Relaxed structures from a DFT study of the reaction GeH3CH3(g) → GeH2CH3* + H* (dissociative adsorption) at two bonded surface atoms (bare Si and bare Si) on otherwise H-covered Si(110)

They can include metastable forms and reference structures, such as a clean host or a free molecule. Learned potentials proposed many of the starting structures, and made any amorphous part.

A slab (CGeH28Si60), relaxed in r2SCAN+rVV10 with the first 24 atoms held:
90
Lattice="11.5311 0 0 0 10.8716 0 0 0 27.5" pbc="T T F"
H 0 0.499 6
H 3.844 0.499 6
H 7.687 0.499 6
H 1.922 3.578 6
H 5.766 3.578 6
H 9.609 3.578 6
H 0 5.934 6
H 3.844 5.934 6
H 7.687 5.934 6
H 1.922 9.014 6
H 5.766 9.014 6
H 9.609 9.014 6
Si 0 1.359 7.217
Si 3.844 1.359 7.217
Si 7.687 1.359 7.217
Si 1.922 2.718 7.217
Si 5.766 2.718 7.217
Si 9.609 2.718 7.217
Si 0 6.795 7.217
Si 3.844 6.795 7.217
Si 7.687 6.795 7.217
Si 1.922 8.154 7.217
Si 5.766 8.154 7.217
Si 9.609 8.154 7.217
Si 3.843 0.003 9.136
Si 1.923 4.074 9.129
Si 5.765 4.082 9.128
Si 9.612 4.079 9.13
Si 0.005 5.436 9.132
Si 3.841 5.436 9.13
Si 7.688 5.435 9.13
Si 1.923 9.515 9.13
Si 5.761 9.514 9.13
Si 9.609 9.513 9.128
Si 0 10.87 9.129
Si 7.685 10.868 9.126
Si 0.007 1.357 11.048
Si 7.687 1.358 11.043
Si 1.929 2.715 11.045
Si 5.756 2.706 11.039
Si 9.613 2.711 11.044
Si 3.837 6.802 11.044
Si 7.681 6.798 11.045
Si 9.611 8.147 11.042
Si 3.84 1.34 11.075
Si 0.006 6.797 11.052
Si 1.924 8.17 11.059
Si 5.759 8.158 11.052
Si 7.691 10.843 12.942
Si 0.01 0.004 12.973
Si 1.917 4.053 12.975
Si 5.749 4.104 12.95
Si 9.61 4.075 12.958
Si 0.007 5.427 12.966
Si 3.817 5.44 12.959
Si 7.693 5.432 12.961
Si 1.949 9.535 12.983
Si 5.748 9.516 12.974
Si 9.628 9.51 12.956
Si 3.863 0.056 13.054
Si 5.596 2.45 14.609
Si 7.667 1.359 14.84
Si 0.008 1.384 14.876
Si 1.993 2.65 14.856
Si 9.594 2.708 14.866
Si 0.008 6.798 14.872
Si 3.845 6.806 14.872
Si 7.702 6.809 14.859
Si 5.774 8.142 14.883
Si 9.623 8.148 14.866
Si 1.923 8.152 14.885
Si 3.783 1.123 15.186
H 5.681 3.66 15.938
H 1.918 3.562 16.045
H 7.612 0.498 16.062
H 11.516 0.502 16.085
H 9.559 3.577 16.084
H 0.001 5.932 16.092
H 3.844 5.918 16.082
H 7.735 5.93 16.069
H 1.913 8.999 16.116
H 5.784 8.995 16.109
H 9.611 9.018 16.082
Ge 5.806 3.701 17.546
H 6.282 5.124 17.797
H 3.725 2.337 17.944
H 6.882 2.671 17.857
H 3.365 4.078 18.035
C 4.078 3.303 18.304
H 4.185 3.266 19.389

A slab (CGeH28Si60), relaxed in r2SCAN+rVV10 with the first 24 atoms held:
90
Lattice="11.5311 0 0 0 10.8716 0 0 0 27.5" pbc="T T F"
H 0 0.499 6
H 3.844 0.499 6
H 7.687 0.499 6
H 1.922 3.578 6
H 5.766 3.578 6
H 9.609 3.578 6
H 0 5.934 6
H 3.844 5.934 6
H 7.687 5.934 6
H 1.922 9.014 6
H 5.766 9.014 6
H 9.609 9.014 6
Si 0 1.359 7.217
Si 3.844 1.359 7.217
Si 7.687 1.359 7.217
Si 1.922 2.718 7.217
Si 5.766 2.718 7.217
Si 9.609 2.718 7.217
Si 0 6.795 7.217
Si 3.844 6.795 7.217
Si 7.687 6.795 7.217
Si 1.922 8.154 7.217
Si 5.766 8.154 7.217
Si 9.609 8.154 7.217
Si 0.001 -0.001 9.13
Si 3.842 0.004 9.137
Si 1.923 4.073 9.13
Si 5.764 4.081 9.128
Si 9.612 4.079 9.131
Si 0.006 5.436 9.132
Si 3.84 5.436 9.129
Si 7.688 5.434 9.129
Si 1.923 9.515 9.13
Si 5.761 9.514 9.13
Si 9.61 9.514 9.128
Si 7.685 10.868 9.126
Si 0.007 1.355 11.05
Si 7.687 1.357 11.042
Si 1.929 2.715 11.047
Si 5.755 2.705 11.039
Si 9.614 2.711 11.044
Si 3.837 6.803 11.043
Si 7.682 6.8 11.042
Si 9.613 8.147 11.041
Si 3.84 1.339 11.078
Si 0.008 6.797 11.052
Si 1.925 8.172 11.06
Si 5.758 8.159 11.052
Si 5.75 4.107 12.946
Si 7.693 10.839 12.939
Si 0.01 0.002 12.975
Si 1.917 4.052 12.977
Si 9.611 4.075 12.958
Si 0.007 5.427 12.965
Si 3.816 5.44 12.957
Si 7.694 5.432 12.954
Si 1.951 9.537 12.985
Si 5.746 9.518 12.973
Si 9.629 9.506 12.957
Si 3.863 0.062 13.063
Si 5.608 2.456 14.606
Si 7.672 1.353 14.834
Si 0.011 1.384 14.877
Si 1.994 2.655 14.863
Si 9.596 2.706 14.864
Si 0.008 6.796 14.873
Si 3.843 6.806 14.87
Si 7.697 6.805 14.853
Si 5.772 8.141 14.88
Si 9.62 8.143 14.868
Si 1.921 8.152 14.886
Si 3.79 1.134 15.195
H 5.82 3.664 15.924
H 7.613 0.497 16.059
H 11.516 0.502 16.086
H 1.91 3.567 16.051
H 9.555 3.572 16.086
H 0.001 5.929 16.092
H 3.844 5.917 16.078
H 7.717 5.914 16.055
H 1.914 8.997 16.118
H 5.785 8.989 16.111
H 9.606 9.014 16.084
H 3.963 3.439 17.537
Ge 5.478 3.525 17.5
H 6.152 2.224 17.905
H 5.817 5.999 17.917
H 7.294 5.091 18.312
C 6.209 5.092 18.374
H 5.906 5.059 19.422

A slab (CGeH28Si60), relaxed in r2SCAN+rVV10 with the first 24 atoms held:
90
Lattice="11.5311 0 0 0 10.8716 0 0 0 27.5" pbc="T T F"
H 0 0.499 6
H 3.844 0.499 6
H 7.687 0.499 6
H 1.922 3.578 6
H 5.766 3.578 6
H 9.609 3.578 6
H 0 5.934 6
H 3.844 5.934 6
H 7.687 5.934 6
H 1.922 9.014 6
H 5.766 9.014 6
H 9.609 9.014 6
Si 0 1.359 7.217
Si 3.844 1.359 7.217
Si 7.687 1.359 7.217
Si 1.922 2.718 7.217
Si 5.766 2.718 7.217
Si 9.609 2.718 7.217
Si 0 6.795 7.217
Si 3.844 6.795 7.217
Si 7.687 6.795 7.217
Si 1.922 8.154 7.217
Si 5.766 8.154 7.217
Si 9.609 8.154 7.217
Si 3.843 0.003 9.136
Si 1.923 4.074 9.129
Si 5.765 4.082 9.128
Si 9.612 4.079 9.13
Si 0.005 5.436 9.132
Si 3.841 5.436 9.129
Si 7.688 5.435 9.13
Si 1.923 9.515 9.13
Si 5.761 9.514 9.13
Si 9.609 9.513 9.129
Si 0.001 10.87 9.13
Si 7.685 10.868 9.125
Si 0.007 1.356 11.049
Si 7.688 1.358 11.04
Si 1.929 2.716 11.046
Si 5.756 2.706 11.039
Si 9.613 2.712 11.044
Si 3.838 6.802 11.044
Si 7.681 6.798 11.046
Si 9.612 8.146 11.042
Si 3.84 1.34 11.075
Si 0.007 6.796 11.052
Si 1.924 8.169 11.059
Si 5.759 8.157 11.051
Si 7.692 10.841 12.936
Si 0.011 0.003 12.974
Si 1.918 4.053 12.976
Si 5.749 4.103 12.951
Si 9.61 4.074 12.96
Si 0.006 5.427 12.966
Si 3.818 5.44 12.96
Si 7.693 5.432 12.963
Si 1.95 9.534 12.984
Si 5.748 9.518 12.97
Si 9.629 9.508 12.955
Si 3.864 0.056 13.054
Si 5.598 2.448 14.61
Si 7.668 1.353 14.834
Si 0.009 1.383 14.877
Si 1.994 2.65 14.857
Si 9.593 2.705 14.866
Si 0.008 6.798 14.873
Si 3.848 6.808 14.872
Si 7.699 6.811 14.86
Si 5.774 8.146 14.879
Si 9.623 8.148 14.866
Si 1.923 8.151 14.887
Si 3.784 1.122 15.187
H 5.699 3.65 15.939
H 1.919 3.562 16.046
H 7.615 0.488 16.052
H 11.517 0.501 16.086
H 9.553 3.572 16.086
H 3.856 5.92 16.081
H 7.723 5.936 16.073
H 11.529 5.932 16.093
H 1.914 8.998 16.117
H 5.783 9 16.106
H 9.612 9.019 16.082
Ge 5.829 3.6 17.549
H 6.784 2.447 17.808
H 3.628 2.438 17.921
H 6.46 4.951 17.856
H 3.431 4.204 18.039
C 4.068 3.36 18.296
H 4.169 3.297 19.381
